Relaxed structures: Fd-3m MgAl2O4(111) on Pnma Mg2SiO4(100)

2 cells of MgAl2O4(111) on 2 of Mg2SiO4(100), with [1-10] along [010]; the film is strained by +4.2% and −4.0% in the plane and +0.0% along its normal. The learned potential PET-MAD placed the film on the substrate, for up to three pairs of terminations. DFT then relaxed up to 6 Å on each side of the interface, with the rest of the substrate held and the rest of the film rigid, and the same atoms of each slab alone.

The interface (32 Al, 48 Mg, 128 O and 16 Si atoms), relaxed in r2SCAN+rVV10:
224
Lattice="0 5.9408 0 -9.4787 0 0 0 0 51.2" pbc="T T F"
Mg -7.301 4.458 6.603
Mg -2.562 4.458 6.603
O -8.155 0.153 6.816
O -3.416 0.153 6.816
O -8.153 2.82 6.819
O -3.414 2.82 6.819
Si -7.503 1.486 7.491
Si -2.764 1.486 7.491
O -5.915 1.486 7.649
O -1.175 1.486 7.649
O -6.012 4.456 7.995
O -1.272 4.456 7.995
Mg -4.775 0.046 8.479
Mg -0.036 0.046 8.479
Mg -4.774 2.926 8.479
Mg -0.035 2.926 8.479
O -8.211 1.485 9.01
O -3.471 1.485 9.01
O -8.364 4.456 9.394
O -3.624 4.456 9.394
Si -6.756 4.456 9.499
Si -2.016 4.456 9.499
O -6.049 3.16 10.184
O -1.31 3.16 10.184
O -6.048 5.751 10.187
O -1.308 5.751 10.187
Mg -7.089 1.485 10.729
Mg -2.35 1.485 10.729
Mg -9.43 4.456 11.299
Mg -4.69 4.456 11.299
O -8.416 0.187 11.906
O -3.677 0.187 11.906
O -8.416 2.784 11.906
O -3.677 2.784 11.906
Si -9.132 1.485 12.608
O -6.008 1.485 12.633
Si -4.392 1.485 12.608
O -1.268 1.485 12.633
O -5.793 4.456 13.011
O -1.053 4.456 13.011
Mg -7.109 0 13.56
Mg -2.37 0 13.56
Mg -7.109 2.97 13.56
Mg -2.37 2.97 13.56
O -8.425 1.485 14.109
O -3.686 1.485 14.109
O -8.21 4.456 14.486
Si -5.087 4.456 14.511
O -3.471 4.456 14.486
Si -0.347 4.456 14.511
O -5.802 3.157 15.214
O -1.063 3.157 15.214
O -5.802 5.754 15.214
O -1.063 5.754 15.214
Mg -4.78 1.485 15.822
Mg -0.041 1.485 15.822
Mg -7.15 4.456 16.356
Mg -2.41 4.456 16.356
O -8.172 0.187 16.963
O -3.432 0.187 16.963
O -8.172 2.784 16.963
O -3.432 2.784 16.963
Si -7.456 1.485 17.666
O -5.841 1.485 17.691
Si -2.717 1.485 17.666
O -1.101 1.485 17.691
O -6.056 4.456 18.069
O -1.316 4.456 18.069
Mg -4.739 0 18.618
Mg 0 0 18.618
Mg -4.739 2.97 18.618
Mg 0 2.97 18.618
O -8.162 1.485 19.167
O -3.423 1.485 19.167
O -8.377 4.456 19.544
O -3.638 4.456 19.544
Si -6.762 4.456 19.569
Si -2.022 4.456 19.569
O -6.046 3.157 20.272
O -1.307 3.157 20.272
O -6.046 5.754 20.272
O -1.307 5.754 20.272
Mg -7.038 1.485 20.88
Mg -2.347 1.485 20.898
Mg -9.427 4.455 21.369
Mg -4.709 4.455 21.468
O -8.403 0.179 22.057
O -3.687 0.2 22.072
O -8.403 2.789 22.057
O -3.687 2.769 22.072
O -6.003 1.484 22.727
Si -9.1 1.484 22.754
Si -4.397 1.484 22.834
O -1.232 1.484 22.773
O -1.122 4.455 23.002
O -5.722 4.455 23.2
Mg -7.037 3.006 23.643
Mg -2.428 2.981 23.638
Mg -7.037 5.904 23.643
Mg -2.428 5.928 23.638
O -8.384 1.484 24.28
O -3.603 1.484 24.303
Si -0.372 4.455 24.448
O -8.268 4.455 24.603
Si -5.156 4.455 24.838
O -3.474 4.455 24.813
O -5.813 3.027 25.234
O -1.114 3.188 25.196
O -1.114 5.721 25.196
O -5.813 5.882 25.234
Mg -0.206 1.484 25.806
Mg -6.621 1.484 26.251
Al -2.188 4.454 26.37
Mg -3.784 1.484 26.598
Mg -8.282 4.454 26.922
O -7.712 0.226 27.434
O -7.713 2.741 27.434
O -2.933 3.136 27.366
O -2.933 5.772 27.366
O -0.712 4.454 27.513
O -0.69 1.484 27.617
O -5.423 4.454 27.612
O -5.344 1.484 27.69
Al -1.458 0.016 28.58
Al -8.538 1.484 28.598
Al -6.157 2.969 28.559
Al -1.458 2.952 28.58
Al -3.88 4.454 28.577
Al -6.157 5.94 28.559
O -2.241 4.454 29.496
O -6.962 1.484 29.56
O -2.166 1.484 29.621
O -6.903 4.454 29.622
O -9.463 0.197 29.706
O -9.463 2.771 29.705
O -4.7 3.186 29.732
O -4.7 5.722 29.731
Mg -3.971 1.484 30.29
Mg -8.68 4.454 30.318
Al -0.77 1.484 30.909
Al -5.509 4.454 30.904
Mg -7.057 1.484 31.493
Mg -2.334 4.454 31.467
O -1.544 0.185 32.119
O -8.864 1.486 32.15
O -1.543 2.782 32.118
O -6.283 3.156 32.119
O -4.125 4.456 32.15
O -6.283 5.752 32.118
O -4.019 1.484 32.247
O -8.758 4.454 32.247
Al -2.402 1.483 33.23
Al -4.771 2.97 33.228
Al -0.034 2.969 33.229
Al -7.142 4.453 33.23
Al -4.774 5.94 33.229
Al -0.031 5.94 33.228
O -0.786 1.483 34.212
O -5.525 4.453 34.212
O -3.264 0.185 34.341
O -5.419 1.484 34.308
O -3.26 2.783 34.34
O -8.003 3.156 34.341
O -0.679 4.454 34.308
O -8 5.754 34.34
Mg -7.205 1.484 34.967
Mg -2.465 4.455 34.967
Al -3.982 1.485 35.557
Al -8.722 4.455 35.557
Mg -0.759 1.484 36.147
Mg -5.498 4.455 36.147
O -4.703 0.185 36.775
O -2.545 1.486 36.805
O -4.703 2.782 36.774
O -9.443 3.156 36.775
O -7.284 4.456 36.805
O -9.442 5.752 36.774
O -7.178 1.484 36.903
O -2.439 4.454 36.903
Al -5.562 1.483 37.886
Al -7.93 2.97 37.884
Al -3.194 2.969 37.885
Al -0.823 4.453 37.886
Al -7.933 5.94 37.885
Al -3.191 5.94 37.884
O -3.945 1.483 38.867
O -8.685 4.453 38.867
O -6.423 0.185 38.997
O -8.578 1.484 38.964
O -6.42 2.783 38.996
O -1.684 3.156 38.997
O -3.839 4.454 38.964
O -1.681 5.754 38.996
Mg -5.636 4.455 39.649
Mg -0.899 1.484 39.708
Al -7.188 1.484 40.214
Al -2.477 4.456 40.222
Mg -4.07 1.486 40.818
Mg -8.697 4.453 40.813
O -8.036 0.216 41.367
O -5.852 1.483 41.445
O -8.038 2.749 41.367
O -3.209 3.148 41.38
O -3.209 5.765 41.377
O -5.728 4.452 41.537
O -1.017 4.456 41.518
O -1.018 1.487 41.742
Al -8.771 1.481 42.476
Al -1.823 3.064 42.549
Al -1.828 5.851 42.55
Al -6.511 2.99 42.603
Al -6.512 5.914 42.603
Al -4.216 4.453 42.687
O -7.335 4.451 43.372
O -7.308 1.483 43.503
O -2.533 4.456 43.511
O -4.993 3.099 43.557
O -4.995 5.807 43.556
O -0.313 0.156 43.827
O -2.564 1.476 43.838
O -0.321 2.819 43.838
Mg -4.449 1.482 44.184
Mg -8.943 4.456 44.155
Al -1.053 1.482 44.624

The strained slab of Fd-3m MgAl2O4(111) alone (32 Al, 16 Mg and 64 O atoms), relaxed in r2SCAN+rVV10:
112
Lattice="0 5.9408 0 -9.4787 0 0 0 0 32" pbc="T T F"
Al -2.148 4.454 7.014
Mg -3.813 1.483 7.351
Mg -8.226 4.453 7.402
O -2.874 3.069 7.609
O -2.873 5.838 7.608
O -0.628 4.451 7.711
O -7.693 0.138 7.984
O -0.663 1.482 8.019
O -7.692 2.827 7.984
O -5.367 4.453 8.043
O -5.374 1.482 8.198
Al -8.481 1.482 8.871
Al -6.195 0.028 8.969
Al -1.391 0.114 8.99
Al -6.195 2.937 8.969
Al -1.389 2.854 8.988
Al -3.971 4.453 9.135
O -2.232 4.454 9.738
O -6.987 1.483 10.029
O -2.221 1.484 10.004
O -6.852 4.453 10.096
O -0.023 0.171 10.164
O -0.023 2.796 10.164
O -4.679 3.181 10.196
O -4.679 5.726 10.195
Mg -4.005 1.483 10.758
Mg -8.634 4.454 10.752
Al -0.744 1.484 11.346
Al -5.533 4.454 11.369
Mg -7.064 1.483 11.932
Mg -2.322 4.454 11.867
O -1.542 0.185 12.561
O -8.862 1.485 12.592
O -1.542 2.781 12.56
O -6.282 3.155 12.561
O -4.123 4.455 12.592
O -6.281 5.751 12.56
O -4.018 1.483 12.689
O -8.757 4.453 12.689
Al -2.401 1.482 13.672
Al -4.769 2.969 13.67
Al -0.033 2.969 13.671
Al -7.14 4.452 13.672
Al -4.772 5.939 13.671
Al -0.03 5.939 13.67
O -0.784 1.482 14.654
O -5.524 4.453 14.654
O -3.263 0.185 14.783
O -5.417 1.483 14.75
O -3.259 2.783 14.782
O -8.002 3.155 14.783
O -0.678 4.454 14.75
O -7.998 5.753 14.782
Mg -7.203 1.484 15.409
Mg -2.464 4.454 15.409
Al -3.981 1.484 15.999
Al -8.72 4.454 15.999
Mg -0.757 1.484 16.589
Mg -5.497 4.454 16.589
O -4.702 0.185 17.217
O -2.543 1.485 17.247
O -4.701 2.781 17.216
O -9.441 3.155 17.217
O -7.283 4.455 17.247
O -9.441 5.751 17.216
O -7.177 1.483 17.345
O -2.438 4.453 17.345
Al -5.561 1.482 18.328
Al -7.929 2.969 18.326
Al -3.193 2.969 18.327
Al -0.821 4.452 18.328
Al -7.932 5.939 18.327
Al -3.189 5.939 18.326
O -3.944 1.482 19.31
O -8.683 4.453 19.31
O -6.422 0.185 19.439
O -8.577 1.483 19.406
O -6.419 2.783 19.438
O -1.683 3.155 19.439
O -3.838 4.454 19.406
O -1.679 5.753 19.438
Mg -5.635 4.454 20.091
Mg -0.898 1.483 20.15
Al -7.187 1.484 20.656
Al -2.475 4.455 20.664
Mg -4.069 1.486 21.26
Mg -8.696 4.452 21.256
O -8.035 0.215 21.809
O -8.036 2.748 21.809
O -3.208 3.147 21.823
O -3.207 5.764 21.819
O -5.85 1.483 21.887
O -5.726 4.452 21.979
O -1.015 4.456 21.96
O -1.016 1.487 22.184
Al -8.769 1.48 22.918
Al -6.51 2.989 23.046
Al -1.822 3.064 22.992
Al -6.511 5.913 23.046
Al -1.826 5.85 22.992
Al -4.215 4.452 23.129
O -7.333 4.451 23.814
O -7.306 1.482 23.945
O -4.992 3.098 23.999
O -2.531 4.455 23.953
O -4.994 5.806 23.998
O -0.311 0.156 24.269
O -2.563 1.476 24.28
O -0.32 2.818 24.28
Mg -4.448 1.481 24.627
Mg -8.942 4.455 24.598
Al -1.051 1.482 25.066
